Relaxed structures: R-3c Al2O3(01-12) on P212121 ZnO2H2(101)

2 cells of Al2O3(01-12) on 1 of ZnO2H2(101), with [01-1-1] along [010]; the film is strained by +2.1% and −1.1% in the plane and −0.1% along its normal. The learned potential PET-MAD placed the film on the substrate, for up to three pairs of terminations. DFT then relaxed up to 6 Å on each side of the interface, with the rest of the substrate held and the rest of the film rigid, and the same atoms of each slab alone.

The interface (40 Al, 40 H, 100 O and 20 Zn atoms), relaxed in r2SCAN+rVV10:
200
Lattice="5.0583 0 0 0 9.6927 0 0 0 51.2" pbc="T T F"
H 1.984 3.234 6.57
O 2.198 3.789 7.322
H 0.927 6.08 7.646
H 3.516 3.274 8.047
Zn 0.814 3.902 8.606
O 0.616 5.95 8.551
O 4.232 2.949 8.68
H 4.161 6.852 8.724
O 3.476 7.531 8.926
Zn 1.813 6.942 9.71
Zn 4.251 9.026 9.742
O 0.998 8.716 10.168
H 1.654 9.452 10.201
Zn 3.349 2.59 10.322
O 1.656 3.541 10.404
O 3.11 0.611 10.527
H 0.972 3.171 11.001
H 1.82 5.033 11.111
O 1.919 5.982 11.402
H 3.195 0.452 11.509
O 4.488 2.946 11.895
H 0.79 8.555 11.901
H 4.367 3.884 12.171
H 3.418 5.786 12.281
O 0.611 8.35 12.846
O 4.11 5.451 12.9
Zn 0.749 6.387 12.916
O 3.472 0.198 13.125
H 4.183 9.197 13.112
Zn 4.326 1.922 13.538
Zn 1.797 9.424 13.985
O 0.943 1.455 14.397
H 1.654 2.149 14.41
Zn 3.261 4.916 14.584
O 1.586 5.893 14.628
O 3.106 2.969 14.664
H 0.875 5.545 15.229
H 1.83 7.408 15.312
H 3.228 2.738 15.624
O 1.953 8.349 15.61
H 0.699 1.259 16.047
O 4.482 5.34 16.061
H 4.359 6.281 16.36
H 3.404 8.144 16.443
O 0.576 1.028 17.008
O 4.115 7.796 17.044
Zn 0.732 8.773 17.088
H 4.183 1.847 17.262
O 3.472 2.541 17.275
Zn 4.326 4.265 17.687
Zn 1.797 2.074 18.134
O 0.943 3.798 18.547
H 1.654 4.492 18.559
Zn 3.261 7.258 18.733
O 3.106 5.311 18.814
O 1.586 8.236 18.777
H 0.875 7.888 19.378
H 1.83 0.058 19.462
O 1.953 0.999 19.76
H 3.228 5.08 19.774
H 0.699 3.602 20.197
O 4.482 7.683 20.211
H 4.359 8.624 20.509
H 3.404 0.794 20.593
O 4.115 0.446 21.194
Zn 0.732 1.423 21.238
O 0.576 3.371 21.157
H 4.183 4.19 21.412
O 3.472 4.884 21.424
Zn 4.326 6.608 21.837
Zn 1.797 4.417 22.284
O 0.937 6.132 22.683
H 1.641 6.828 22.654
O 1.588 0.9 22.934
O 3.078 7.665 22.904
Zn 3.269 9.606 22.89
H 0.894 0.506 23.519
H 1.693 2.43 23.657
O 1.836 3.371 23.942
H 3.145 7.423 23.865
O 4.495 0.202 24.396
H 0.791 6.188 24.495
H 3.299 3.088 24.626
H 4.359 1.131 24.702
O 4.078 2.781 25.16
Zn 0.547 3.982 25.247
O 0.6 5.894 25.411
O 3.315 7.207 25.499
H 4.032 6.531 25.561
Zn 4.25 8.782 26.021
Zn 1.906 6.705 26.752
Zn 3.637 2.904 27.02
O 0.835 8.481 27.139
O 3.578 0.468 27.223
H 1.362 9.294 27.204
O 0.586 3.792 27.312
H 2.1 4.447 27.314
O 3.009 4.82 27.26
H 4.489 0.688 27.507
H 0.314 4.699 27.556
O 1.345 6.3 28.625
O 1.321 1.435 28.677
O 3.859 7.167 28.665
O 3.861 2.353 28.795
Al 3.003 0.713 29.046
Al 3.096 5.564 29.04
Al 0.477 7.897 28.993
Al 0.573 3.026 29.104
O 1.957 8.889 29.642
O 1.984 4.052 29.718
O 4.529 4.582 29.694
O 4.486 9.417 29.673
Al 0.837 0.663 30.417
Al 0.867 5.535 30.43
Al 3.373 7.931 30.384
Al 3.383 3.096 30.467
O 2.637 1.403 30.82
O 0.122 2.356 30.837
O 2.635 6.254 30.799
O 0.123 7.206 30.791
O 3.468 3.842 32.141
O 0.937 4.779 32.133
O 3.461 8.673 32.112
O 0.932 9.619 32.121
Al 2.719 0.657 32.496
Al 0.199 3.099 32.514
Al 2.716 5.522 32.5
Al 0.184 7.943 32.483
O 4.134 1.613 33.205
O 1.608 2.147 33.209
O 4.136 6.462 33.199
O 1.605 6.997 33.2
Al 0.492 0.666 33.903
Al 3.021 3.096 33.904
Al 0.492 5.513 33.903
Al 3.021 7.943 33.904
O 4.808 3.829 34.258
O 2.277 4.779 34.257
O 4.808 8.676 34.258
O 2.277 9.625 34.257
O 0.583 1.408 35.603
O 3.11 2.355 35.603
O 0.583 6.254 35.603
O 3.11 7.202 35.603
Al 2.364 0.673 35.957
Al 4.895 3.089 35.958
Al 2.364 5.519 35.957
Al 4.895 7.936 35.958
O 1.254 4.036 36.663
O 3.785 4.572 36.663
O 1.254 8.882 36.663
O 3.785 9.419 36.663
Al 0.144 0.673 37.371
Al 2.673 3.089 37.369
Al 0.144 5.52 37.371
Al 2.673 7.936 37.369
O 1.93 1.406 37.725
O 4.458 2.356 37.723
O 1.93 6.253 37.725
O 4.458 7.202 37.723
O 2.764 3.831 39.07
O 0.232 4.778 39.07
O 2.764 8.677 39.07
O 0.232 9.625 39.07
Al 2.018 0.666 39.424
Al 4.545 3.096 39.424
Al 2.018 5.513 39.424
Al 4.545 7.942 39.424
O 3.435 1.613 40.13
O 0.908 2.149 40.129
O 3.435 6.459 40.13
O 0.908 6.996 40.129
Al 4.852 0.666 40.833
Al 2.323 3.096 40.833
Al 4.852 5.513 40.833
Al 2.323 7.943 40.833
O 4.108 3.837 41.219
O 1.579 4.772 41.219
O 4.108 8.683 41.219
O 1.579 9.618 41.219
O 4.906 1.412 42.49
O 2.374 2.35 42.49
O 4.906 6.259 42.49
O 2.374 7.197 42.49
Al 1.661 0.655 42.945
Al 4.19 3.107 42.945
Al 1.661 5.501 42.945
Al 4.19 7.954 42.945
O 0.546 4.043 43.721
O 3.075 4.563 43.721
O 0.546 8.89 43.721
O 3.075 9.409 43.721
Al 4.512 0.813 44.213
Al 1.982 2.947 44.214
Al 4.512 5.659 44.213
Al 1.982 7.794 44.214
O 1.111 1.447 44.62
O 3.64 2.312 44.619
O 1.111 6.294 44.62
O 3.64 7.159 44.619

The strained slab of R-3c Al2O3(01-12) alone (40 Al and 60 O atoms), relaxed in r2SCAN+rVV10:
100
Lattice="5.0583 0 0 0 9.6927 0 0 0 30.24" pbc="T T F"
O 1.403 1.458 7.171
O 3.932 2.321 7.171
O 1.403 6.304 7.171
O 3.932 7.168 7.172
Al 3.063 0.821 7.574
Al 0.534 2.958 7.574
Al 3.063 5.667 7.574
Al 0.534 7.805 7.574
O 1.97 4.053 8.072
O 4.5 4.573 8.073
O 1.971 8.899 8.072
O 4.5 9.419 8.072
Al 0.859 0.665 8.841
Al 3.388 3.114 8.841
Al 0.859 5.511 8.841
Al 3.388 7.961 8.842
O 2.674 1.42 9.298
O 0.145 2.359 9.298
O 2.675 6.266 9.298
O 0.145 7.205 9.298
O 3.468 3.845 10.563
O 0.939 4.78 10.563
O 3.469 8.692 10.563
O 0.939 9.627 10.563
Al 2.724 0.675 10.958
Al 0.195 3.104 10.958
Al 2.724 5.521 10.958
Al 0.195 7.951 10.959
O 4.139 1.623 11.667
O 1.609 2.156 11.667
O 4.139 6.47 11.668
O 1.61 7.002 11.667
Al 0.495 0.675 12.353
Al 3.025 3.105 12.354
Al 0.495 5.521 12.353
Al 3.025 7.951 12.354
O 4.811 3.838 12.708
O 2.28 4.787 12.707
O 4.811 8.684 12.708
O 2.28 9.634 12.707
O 0.586 1.416 14.053
O 3.113 2.363 14.053
O 0.586 6.262 14.053
O 3.113 7.21 14.053
Al 2.368 0.681 14.407
Al 4.899 3.098 14.408
Al 2.368 5.527 14.407
Al 4.899 7.944 14.408
O 1.257 4.044 15.114
O 3.788 4.581 15.113
O 1.257 8.891 15.114
O 3.788 9.427 15.113
Al 0.147 0.682 15.821
Al 2.676 3.098 15.82
Al 0.147 5.528 15.821
Al 2.676 7.944 15.82
O 1.933 1.415 16.175
O 4.461 2.364 16.174
O 1.933 6.261 16.175
O 4.461 7.211 16.174
O 2.767 3.839 17.52
O 0.235 4.787 17.52
O 2.767 8.685 17.52
O 0.235 9.633 17.52
Al 2.021 0.675 17.875
Al 4.548 3.104 17.874
Al 2.021 5.521 17.875
Al 4.548 7.95 17.874
O 3.438 1.621 18.58
O 0.911 2.158 18.579
O 3.438 6.467 18.58
O 0.911 7.004 18.579
Al 4.855 0.675 19.283
Al 2.326 3.105 19.283
Al 4.855 5.521 19.283
Al 2.326 7.951 19.283
O 4.111 3.845 19.67
O 1.582 4.78 19.669
O 4.111 8.692 19.67
O 1.582 9.626 19.669
O 4.909 1.421 20.94
O 2.377 2.358 20.94
O 4.909 6.267 20.94
O 2.377 7.205 20.94
Al 1.664 0.663 21.395
Al 4.193 3.116 21.395
Al 1.664 5.509 21.395
Al 4.193 7.962 21.395
O 0.549 4.052 22.171
O 3.078 4.571 22.172
O 0.549 8.898 22.171
O 3.078 9.418 22.172
Al 4.515 0.821 22.663
Al 1.985 2.956 22.664
Al 4.515 5.668 22.663
Al 1.985 7.802 22.664
O 1.115 1.456 23.07
O 3.644 2.321 23.069
O 1.115 6.302 23.07
O 3.644 7.167 23.069
